Relaxed structures from a DFT study of the (110) twin boundary in B20 CoSi

They can include metastable forms and reference structures, such as a clean host or a free molecule. Learned potentials proposed many of the starting structures, and made any amorphous part.

One form of the boundary (78 Co and 78 Si atoms, net moment 9 μB), relaxed in r2SCAN:
156
Lattice="8.7648 0 0 0 6.1976 0 0 0 31.073" pbc="T T T"
Co 1.208 2.338 0.047
Co 5.588 2.336 0.05
Co 3.399 0.79 0.3
Co 7.779 0.787 0.305
Si 1.25 0.21 0.938
Si 5.638 0.207 0.944
Co 4.314 4.53 0.945
Co 8.691 4.529 0.957
Si 2.081 3.885 1.515
Si 6.465 3.887 1.536
Si 4.263 2.337 1.917
Si 8.644 2.336 1.926
Co 2.11 1.69 2.502
Co 6.514 1.692 2.503
Si 3.45 6.02 2.481
Si 7.826 6.016 2.509
Co 1.194 5.44 3.12
Co 5.589 5.433 3.132
Co 3.406 3.897 3.391
Co 7.788 3.894 3.441
Si 1.255 3.339 3.977
Si 5.641 3.309 4.044
Co 4.309 1.433 4.057
Co 0.006 1.479 4.112
Si 2.094 0.699 4.587
Si 6.438 0.77 4.596
Si 4.274 5.452 5.023
Si 8.699 5.433 5.09
Si 3.519 2.95 5.6
Co 2.147 4.701 5.56
Co 6.48 4.789 5.62
Si 7.783 2.956 5.67
Co 5.597 2.314 6.283
Co 3.291 0.845 6.444
Co 7.733 0.834 6.375
Si 1.162 2.173 6.582
Co 4.333 4.532 7.136
Si 5.631 0.17 7.234
Co 0.049 4.477 7.166
Si 2.307 5.366 7.738
Si 6.446 3.869 7.758
Si 4.254 2.3 8.128
Si 0.006 0.601 8.233
Co 2.151 1.418 8.722
Co 6.594 1.551 8.704
Si 0.939 3.279 8.825
Co 3.154 3.826 9.421
Co 7.68 3.866 9.532
Co 5.385 5.397 9.509
Co 1.02 5.421 9.644
Si 3.177 5.973 10.221
Si 7.429 6.003 10.246
Co 0.053 1.614 10.289
Co 4.401 1.639 10.279
Si 6.63 2.334 10.821
Si 2.295 2.283 10.894
Si 4.519 3.847 11.206
Si 0.137 3.855 11.339
Si 5.313 0.191 11.806
Co 2.264 4.522 11.819
Co 6.61 4.525 11.819
Si 0.94 0.183 11.866
Co 3.184 0.762 12.489
Co 7.547 0.772 12.47
Co 5.361 2.313 12.739
Co 0.984 2.305 12.765
Si 3.133 2.891 13.386
Si 7.5 2.888 13.386
Co 0.067 4.766 13.408
Co 4.454 4.755 13.361
Si 2.317 5.409 13.968
Si 6.684 5.414 13.96
Si 0.109 0.762 14.361
Si 4.499 0.758 14.353
Co 2.261 1.407 14.94
Co 6.641 1.403 14.933
Si 5.319 3.282 14.928
Si 0.939 3.279 14.951
Co 3.176 3.861 15.586
Co 7.556 3.86 15.584
Co 0.985 5.411 15.842
Co 5.365 5.407 15.837
Co 0.074 1.668 16.493
Co 4.451 1.667 16.482
Si 3.127 5.991 16.481
Si 7.515 5.988 16.475
Si 2.3 2.31 17.073
Si 6.684 2.312 17.051
Si 0.121 3.862 17.462
Si 4.502 3.86 17.454
Si 0.939 0.182 18.046
Si 5.314 0.178 18.018
Co 2.251 4.505 18.04
Co 6.654 4.508 18.038
Co 3.176 0.764 18.669
Co 7.571 0.758 18.657
Co 5.358 2.3 18.928
Co 0.977 2.304 18.978
Si 7.51 2.859 19.513
Si 3.124 2.889 19.58
Co 8.759 4.718 19.649
Co 4.455 4.764 19.593
Si 2.327 5.427 20.133
Si 6.67 5.498 20.123
Si 4.491 0.746 20.559
Si 0.066 0.765 20.627
Co 6.618 1.497 21.097
Si 5.246 3.247 21.136
Co 2.285 1.409 21.156
Si 0.982 3.241 21.206
Co 3.168 3.884 21.819
Co 1.032 5.364 21.912
Co 5.474 5.353 21.981
Si 7.603 4.025 22.119
Co 4.432 1.666 22.673
Co 8.716 1.721 22.703
Si 3.134 6.027 22.771
Si 6.457 0.832 23.275
Si 2.318 2.329 23.294
Si 4.511 3.898 23.665
Si 8.759 5.596 23.769
Co 2.17 4.646 24.24
Co 6.613 4.779 24.259
Si 7.826 2.918 24.362
Co 3.38 0.8 25.045
Co 5.611 2.372 24.958
Co 1.085 2.332 25.068
Co 7.744 0.777 25.181
Si 1.336 0.195 25.783
Si 5.588 0.225 25.758
Co 4.364 4.559 25.815
Co 8.712 4.583 25.825
Si 2.134 3.863 26.357
Si 6.47 3.914 26.431
Si 4.245 2.351 26.742
Si 8.627 2.343 26.876
Si 3.452 6.006 27.343
Co 2.155 1.673 27.356
Co 6.5 1.676 27.355
Si 7.824 6.014 27.402
Co 1.218 5.426 28.006
Co 5.581 5.436 28.026
Co 3.404 3.885 28.275
Co 7.781 3.893 28.302
Co 4.311 1.443 28.898
Co 8.698 1.431 28.945
Si 1.264 3.31 28.922
Si 5.632 3.306 28.922
Si 2.081 0.784 29.496
Si 6.447 0.788 29.505
Si 4.266 5.439 29.89
Si 8.656 5.435 29.898
Si 3.446 2.916 30.465
Si 7.825 2.919 30.488
Co 2.123 4.795 30.469
Co 6.503 4.791 30.476

One form of the boundary (32 Co and 32 Si atoms, net moment 2.3 μB), relaxed in r2SCAN:
64
Lattice="4.3824 0 0 0 6.1976 0 0 0 25.1933" pbc="T T T"
Co 1.209 0.773 0.222
Co 3.4 5.425 0.493
Co 4.309 2.97 1.131
Si 1.256 4.843 1.138
Si 2.069 2.323 1.708
Si 4.27 0.771 2.09
Co 2.121 0.132 2.702
Si 3.444 4.459 2.687
Co 1.21 3.866 3.328
Co 3.414 2.341 3.564
Si 1.26 1.759 4.247
Co 4.344 6.038 4.226
Si 2.042 5.382 4.836
Si 4.342 3.903 5.281
Si 3.482 1.351 5.551
Co 2.183 3.18 5.863
Co 1.096 0.867 6.656
Co 3.287 5.464 6.656
Co 0.008 3.18 7.448
Si 3.091 1.351 7.76
Si 2.232 3.903 8.03
Si 0.15 5.382 8.475
Si 0.931 1.759 9.064
Co 2.229 6.038 9.086
Co 3.159 2.341 9.747
Co 0.982 3.866 9.984
Co 0.07 0.132 10.609
Si 3.129 4.459 10.624
Si 2.304 0.771 11.221
Si 0.123 2.323 11.603
Co 2.265 2.97 12.18
Si 0.935 4.843 12.174
Co 3.173 5.425 12.819
Co 0.982 0.773 13.089
Si 3.126 1.355 13.734
Co 0.074 3.228 13.728
Si 2.314 3.875 14.305
Si 0.112 5.427 14.687
Si 0.938 1.738 15.284
Co 2.262 6.066 15.299
Co 3.173 2.332 15.924
Co 0.968 3.857 16.161
Co 0.038 0.16 16.822
Si 3.123 4.438 16.844
Si 2.341 0.815 17.433
Si 0.041 2.295 17.878
Si 0.9 4.847 18.148
Co 2.199 3.017 18.46
Co 1.096 0.734 19.252
Co 3.287 5.331 19.252
Co 4.374 3.017 20.045
Si 1.291 4.847 20.357
Si 2.151 2.295 20.627
Si 4.233 0.815 21.072
Co 2.153 0.16 21.682
Si 3.451 4.438 21.661
Co 1.223 3.857 22.344
Co 3.401 2.332 22.58
Si 1.253 1.738 23.221
Co 4.312 6.066 23.206
Si 2.079 5.427 23.818
Si 4.26 3.875 24.2
Si 3.447 1.355 24.77
Co 2.118 3.228 24.777

One form of the boundary (78 Co and 78 Si atoms, net moment 9.9 μB), relaxed in r2SCAN:
156
Lattice="8.7648 0 0 0 6.1976 0 0 0 30.9894" pbc="T T T"
Co 1.165 2.304 0.013
Co 5.534 2.304 0.008
Co 3.347 0.759 0.264
Co 7.736 0.755 0.262
Si 1.211 0.177 0.911
Si 5.582 0.176 0.901
Co 4.262 4.501 0.916
Co 8.647 4.494 0.909
Si 2.029 3.85 1.492
Si 6.412 3.85 1.488
Si 4.203 2.31 1.885
Si 8.604 2.308 1.879
Si 7.781 5.982 2.435
Co 2.075 1.658 2.497
Co 6.447 1.659 2.451
Si 3.391 5.988 2.466
Co 1.186 5.404 3.079
Co 5.538 5.393 3.1
Co 3.325 3.858 3.383
Co 7.738 3.857 3.375
Co 4.256 1.432 4.038
Co 8.653 1.401 3.995
Si 5.578 3.281 4
Si 1.198 3.28 4.062
Si 6.37 0.727 4.544
Si 1.974 0.77 4.675
Si 8.624 5.451 4.878
Si 4.212 5.387 4.953
Si 7.781 2.799 5.559
Si 3.308 2.895 5.625
Co 6.536 4.657 5.621
Co 2.014 4.779 5.637
Co 5.547 2.29 6.198
Co 7.661 0.664 6.342
Co 3.406 0.756 6.403
Co 1.055 2.411 6.359
Co 4.329 4.493 7.042
Si 5.612 0.143 7.196
Si 8.672 4.758 7.184
Si 6.299 3.795 7.778
Si 2.462 5.465 7.771
Si 0.154 0.981 8.074
Si 4.263 2.257 8.073
Co 6.617 1.57 8.631
Si 1.07 3.243 8.642
Co 2.288 1.397 8.748
Co 3.208 3.857 9.353
Co 7.782 3.894 9.351
Co 5.435 5.417 9.435
Co 1.021 5.474 9.485
Si 7.501 6.032 10.122
Co 0.092 1.665 10.21
Co 4.47 1.663 10.241
Si 3.211 6.001 10.21
Si 6.691 2.378 10.742
Si 2.356 2.328 10.846
Si 4.574 3.875 11.141
Si 0.187 3.902 11.223
Si 5.378 0.219 11.743
Co 2.303 4.552 11.749
Co 6.682 4.556 11.716
Si 0.98 0.215 11.772
Co 3.23 0.79 12.423
Co 7.6 0.802 12.387
Co 1.025 2.343 12.681
Co 5.416 2.343 12.667
Si 3.184 2.923 13.314
Si 7.552 2.922 13.3
Co 0.11 4.799 13.317
Co 4.509 4.788 13.285
Si 2.364 5.439 13.892
Si 6.735 5.445 13.877
Si 0.155 0.795 14.277
Si 4.552 0.789 14.28
Co 2.309 1.439 14.859
Co 6.691 1.437 14.854
Si 0.985 3.313 14.865
Si 5.371 3.312 14.854
Co 3.23 3.893 15.503
Co 7.6 3.894 15.507
Co 1.029 5.442 15.756
Co 5.418 5.439 15.759
Co 0.118 1.703 16.403
Co 4.503 1.697 16.411
Si 3.183 6.021 16.396
Si 7.553 6.02 16.406
Si 2.353 2.347 16.983
Si 6.735 2.348 16.987
Si 0.16 3.89 17.373
Si 4.561 3.887 17.38
Si 0.984 0.216 17.929
Co 2.318 4.539 17.946
Si 5.373 0.209 17.96
Co 6.69 4.54 17.991
Co 3.227 0.805 18.595
Co 7.578 0.793 18.573
Co 1.027 2.341 18.87
Co 5.44 2.339 18.878
Si 3.187 2.916 19.494
Co 0.111 4.797 19.49
Co 4.508 4.765 19.532
Si 7.567 2.917 19.557
Si 2.394 5.47 20.039
Si 6.791 5.428 20.17
Si 0.141 0.747 20.373
Si 4.553 0.81 20.448
Co 6.751 1.418 21.132
Co 2.229 1.541 21.116
Si 5.457 3.303 21.119
Si 0.984 3.399 21.054
Co 3.218 3.908 21.692
Co 1.104 5.534 21.837
Co 7.71 3.786 21.854
Co 5.359 5.442 21.898
Co 4.435 1.704 22.536
Si 0.093 1.439 22.679
Si 3.153 6.054 22.69
Si 6.303 0.733 23.266
Si 2.465 2.402 23.273
Si 4.502 3.941 23.568
Si 8.611 5.217 23.568
Si 7.695 2.955 24.136
Co 2.148 4.628 24.126
Co 6.477 4.8 24.242
Co 0.983 2.304 24.846
Co 5.557 2.341 24.848
Co 3.329 0.78 24.93
Co 7.743 0.724 24.98
Si 1.264 0.165 25.617
Si 5.554 0.196 25.705
Co 4.295 4.535 25.736
Co 8.673 4.533 25.705
Si 2.074 3.82 26.237
Si 6.409 3.869 26.34
Si 4.19 2.323 26.636
Si 8.578 2.295 26.718
Co 2.083 1.641 27.21
Co 6.462 1.646 27.243
Si 3.387 5.979 27.237
Si 7.785 5.983 27.267
Co 1.165 5.396 27.881
Co 5.534 5.407 27.917
Co 3.349 3.854 28.162
Co 7.74 3.855 28.176
Co 4.256 1.41 28.779
Co 8.655 1.399 28.811
Si 1.213 3.276 28.795
Si 5.581 3.274 28.809
Si 2.03 0.753 29.371
Si 6.401 0.759 29.386
Si 4.213 5.408 29.775
Si 8.609 5.403 29.772
Si 3.394 2.885 30.348
Co 2.074 4.761 30.349
Si 7.78 2.885 30.359
Co 6.455 4.759 30.353

One form of the boundary (38 Co and 38 Si atoms, net moment 8.7 μB), relaxed in r2SCAN:
76
Lattice="4.3824 0 0 0 6.1976 0 0 0 30.5733" pbc="T T T"
Co 1.171 5.425 0.628
Co 3.362 3.884 0.887
Co 4.294 1.433 1.545
Si 1.222 3.308 1.526
Si 2.032 0.76 2.092
Si 4.245 5.407 2.518
Si 3.419 2.919 3.088
Co 2.097 4.749 3.145
Co 1.172 2.333 3.733
Co 3.333 0.774 3.912
Si 1.206 0.166 4.693
Co 4.264 4.54 4.661
Si 2.078 3.887 5.394
Si 4.244 2.4 5.588
Co 2.171 1.64 6.053
Si 3.333 5.848 6.589
Co 1.123 5.433 6.847
Co 0.028 1.625 7.63
Si 2.339 2.37 8.122
Si 0.106 3.9 8.3
Si 0.992 0.142 8.988
Co 2.304 4.492 9.061
Co 3.241 0.773 9.796
Co 1.013 2.318 9.968
Si 3.15 2.906 10.611
Co 0.085 4.738 10.559
Si 2.324 5.401 11.17
Si 0.159 0.748 11.602
Co 2.275 1.425 12.159
Si 0.966 3.299 12.166
Co 3.211 3.875 12.816
Co 1.02 5.415 13.07
Co 0.102 1.669 13.716
Si 3.161 5.995 13.713
Si 2.341 2.322 14.295
Si 0.151 3.866 14.688
Si 0.971 0.192 15.267
Co 2.294 4.516 15.271
Co 3.211 0.772 15.915
Co 1.02 2.314 16.174
Si 3.16 2.89 16.813
Co 0.088 4.765 16.832
Si 2.35 5.438 17.378
Si 0.138 0.79 17.805
Co 2.285 1.449 18.432
Si 0.964 3.279 18.375
Co 3.21 3.865 19.019
Co 1.049 5.424 19.199
Co 0.118 1.658 19.948
Si 3.176 6.032 19.979
Si 2.304 2.31 20.68
Si 0.139 3.798 20.875
Co 2.211 4.558 21.339
Si 1.049 0.349 21.876
Co 3.26 0.765 22.133
Co 4.355 4.573 22.917
Si 2.043 3.828 23.409
Si 4.277 2.298 23.587
Co 2.079 1.705 24.348
Si 3.39 6.056 24.275
Co 1.142 5.424 25.083
Co 3.37 3.88 25.255
Co 4.297 1.46 25.846
Si 1.232 3.292 25.898
Si 2.059 0.796 26.457
Si 4.224 5.45 26.889
Co 2.108 4.773 27.445
Si 3.416 2.899 27.453
Co 1.172 2.323 28.103
Co 3.362 0.783 28.357
Si 1.221 0.202 29
Co 4.28 4.529 29.002
Si 2.041 3.876 29.582
Si 4.231 2.332 29.975
Co 2.088 1.681 30.557
Si 3.411 6.006 30.554

The cleaved cell (62 Co and 62 Si atoms, net moment 5.2 μB), relaxed in r2SCAN with forces of up to 0.15 eV/Å left:
124
Lattice="8.7648 0 0 0 6.1976 0 0 0 37.8536" pbc="T T F"
Si 6.618 3.928 6.766
Si 3.113 4.694 7.214
Co 4.521 3.002 7.343
Co 8.732 3.246 7.264
Si 5.869 1.34 7.575
Co 7.734 0.159 7.946
Co 5.296 5.402 7.919
Co 1.272 5.483 8.023
Si 3.469 0.864 8.118
Si 0.821 1.418 8.531
Co 2.292 3.1 8.784
Co 6.585 3.137 8.907
Si 0.075 3.947 9.321
Si 4.493 3.819 9.424
Si 6.606 5.404 9.744
Si 2.311 5.333 9.87
Si 7.469 1.703 10.311
Co 0.043 6.076 10.318
Co 4.377 6.097 10.333
Si 3.142 1.766 10.437
Co 0.957 2.333 10.946
Co 5.387 2.333 11.089
Co 7.537 3.886 11.237
Co 3.162 3.856 11.317
Co 2.235 0.121 11.925
Co 6.62 0.106 11.86
Si 0.912 4.441 11.909
Si 5.294 4.456 11.919
Si 0.098 0.777 12.463
Si 4.483 0.761 12.492
Si 2.269 2.311 12.881
Si 6.687 2.322 12.897
Co 0.055 2.959 13.445
Co 4.423 2.967 13.477
Si 3.107 4.839 13.485
Si 7.501 4.841 13.459
Co 0.962 5.416 14.122
Co 5.361 5.422 14.104
Co 3.15 0.765 14.366
Co 7.552 0.768 14.358
Si 0.921 1.343 15.007
Si 5.305 1.351 14.989
Co 2.233 3.222 15.024
Co 6.631 3.227 15.008
Si 0.102 3.864 15.582
Si 4.472 3.882 15.59
Si 2.288 5.406 16.003
Si 6.682 5.426 15.989
Si 3.099 1.746 16.549
Co 4.436 6.071 16.548
Si 7.487 1.73 16.565
Co 0.049 6.077 16.61
Co 0.948 2.295 17.244
Co 5.359 2.346 17.151
Co 7.576 3.843 17.426
Co 3.152 3.858 17.493
Co 2.224 0.111 18.148
Co 6.565 0.119 18.139
Si 5.355 4.435 18.059
Si 0.872 4.463 18.192
Si 4.508 0.882 18.584
Si 0.091 0.735 18.736
Si 2.236 2.284 19.119
Si 6.645 2.368 19.101
Co 4.437 3.063 19.634
Co 8.75 3.038 19.678
Si 3.055 4.775 19.758
Co 3.368 0.731 20.406
Co 7.56 0.726 20.493
Co 1.083 5.461 20.451
Si 5.464 5.552 20.456
Si 7.877 4.772 21.145
Co 2.182 3.041 21.221
Co 6.493 3.061 21.267
Si 8.693 2.281 21.781
Si 4.287 2.37 21.802
Si 2.074 0.734 22.17
Si 6.427 0.886 22.317
Co 4.374 0.129 22.749
Co 8.703 0.106 22.749
Si 1.295 4.46 22.716
Si 5.57 4.433 22.838
Co 7.774 3.856 23.411
Co 3.36 3.827 23.481
Co 1.21 2.3 23.653
Co 5.572 2.347 23.756
Si 3.437 1.723 24.318
Si 7.829 1.744 24.347
Co 2.107 6.072 24.299
Co 6.49 6.066 24.349
Si 4.241 5.419 24.89
Si 8.637 5.402 24.9
Si 2.053 3.864 25.317
Si 6.461 3.879 25.315
Si 1.235 1.335 25.884
Si 5.632 1.35 25.916
Co 4.299 3.203 25.917
Co 8.695 3.214 25.89
Co 3.391 0.773 26.524
Co 7.77 0.765 26.514
Co 1.192 5.41 26.779
Co 5.538 5.413 26.772
Co 6.489 3.007 27.438
Co 2.111 2.958 27.457
Si 3.416 4.82 27.464
Si 7.826 4.83 27.46
Si 4.246 2.341 28.047
Si 8.618 2.335 28.03
Si 2.068 0.755 28.383
Si 6.454 0.775 28.392
Co 4.325 0.106 28.904
Co 8.694 0.123 28.92
Si 5.637 4.411 29.148
Si 1.254 4.427 29.16
Co 3.394 3.9 29.669
Co 7.801 3.894 29.68
Co 1.177 2.249 29.872
Co 5.528 2.254 29.852
Si 7.723 1.776 30.501
Co 2.135 6.139 30.47
Co 6.498 6.082 30.469
Si 3.433 1.787 30.576
Si 4.291 5.549 31.085
Si 8.673 5.579 31.087

The cleaved cell (62 Co and 62 Si atoms, net moment 2.4 μB), relaxed in r2SCAN with forces of up to 0.14 eV/Å left:
124
Lattice="8.7648 0 0 0 6.1976 0 0 0 37.8536" pbc="T T F"
Si 2.246 5.569 6.577
Si 7.45 1.748 7.119
Si 3.157 1.799 7.16
Co 0.074 6.138 7.198
Co 4.368 6.15 7.176
Co 0.965 2.25 7.806
Co 5.387 2.282 7.821
Co 3.156 3.908 7.984
Co 7.568 3.901 8.005
Si 5.317 4.457 8.45
Si 0.954 4.422 8.514
Co 6.625 0.11 8.664
Co 2.23 0.135 8.773
Si 0.092 0.764 9.293
Si 4.49 0.782 9.261
Si 2.322 2.346 9.627
Si 6.685 2.338 9.613
Co 0.051 2.983 10.203
Co 4.455 3.025 10.21
Si 3.122 4.844 10.202
Si 7.513 4.854 10.173
Co 0.975 5.428 10.888
Co 5.407 5.431 10.869
Co 3.165 0.776 11.141
Co 7.535 0.794 11.129
Si 5.302 1.365 11.74
Co 6.634 3.22 11.739
Si 0.933 1.354 11.778
Co 2.243 3.228 11.763
Si 0.117 3.878 12.343
Si 4.477 3.898 12.335
Si 2.3 5.415 12.762
Si 6.694 5.434 12.762
Si 7.502 1.734 13.341
Si 3.105 1.759 13.312
Co 0.063 6.077 13.346
Co 4.447 6.083 13.302
Co 5.364 2.362 13.896
Co 0.963 2.323 13.995
Co 7.567 3.835 14.172
Co 3.166 3.871 14.241
Si 5.368 4.448 14.815
Co 2.239 0.119 14.908
Co 6.56 0.147 14.904
Si 0.875 4.476 14.931
Si 4.508 0.901 15.336
Si 0.1 0.75 15.475
Si 2.242 2.294 15.87
Si 6.651 2.384 15.851
Co 4.444 3.074 16.385
Co 8.756 3.058 16.43
Si 3.06 4.785 16.506
Co 3.378 0.739 17.161
Co 7.572 0.745 17.244
Co 1.089 5.476 17.201
Si 5.473 5.566 17.193
Si 7.882 4.789 17.891
Co 2.186 3.052 17.974
Co 6.5 3.076 18.018
Si 8.703 2.299 18.53
Si 4.292 2.382 18.551
Si 2.08 0.749 18.915
Si 6.43 0.896 19.064
Co 4.375 0.133 19.511
Co 8.713 0.125 19.503
Si 1.3 4.476 19.458
Si 5.583 4.448 19.589
Co 3.362 3.856 20.226
Co 7.787 3.873 20.159
Co 1.222 2.308 20.41
Co 5.583 2.36 20.502
Co 2.121 6.09 21.042
Si 3.451 1.743 21.081
Si 7.837 1.761 21.101
Co 6.503 6.084 21.101
Si 8.646 5.422 21.648
Si 4.259 5.436 21.656
Si 2.065 3.879 22.063
Si 6.469 3.894 22.066
Si 1.248 1.357 22.64
Co 4.307 3.234 22.648
Co 8.702 3.238 22.636
Si 5.634 1.362 22.659
Co 3.386 0.778 23.279
Co 7.784 0.783 23.296
Co 1.196 5.432 23.532
Co 5.59 5.434 23.544
Co 2.126 2.984 24.208
Co 6.507 2.977 24.197
Si 3.438 4.853 24.158
Si 7.83 4.856 24.194
Si 4.263 2.314 24.756
Si 8.633 2.338 24.766
Si 2.075 0.771 25.17
Si 6.459 0.784 25.166
Co 4.302 0.097 25.748
Si 1.249 4.477 25.746
Si 5.66 4.454 25.733
Co 8.716 0.137 25.795
Co 3.366 3.874 26.374
Co 7.803 3.913 26.427
Co 1.183 2.349 26.596
Co 5.546 2.311 26.625
Si 3.381 1.751 27.298
Co 2.187 6.069 27.331
Co 6.491 6.101 27.27
Si 7.866 1.744 27.391
Si 4.287 5.365 27.83
Si 8.658 5.494 27.928
Si 2.074 3.864 28.326
Si 6.479 3.899 28.271
Co 4.353 3.189 28.707
Co 8.719 3.197 28.882
Si 5.606 1.385 29.027
Co 7.66 0.773 29.489
Si 3.084 0.575 29.7
Co 1.095 5.393 29.749
Co 5.388 5.445 29.704
Si 0.797 1.393 30.25
Co 2.335 2.932 30.304
Co 6.475 3.098 30.361
Si 7.623 4.994 30.392
Si 4.331 3.779 30.876
Si 0.491 3.657 31.277
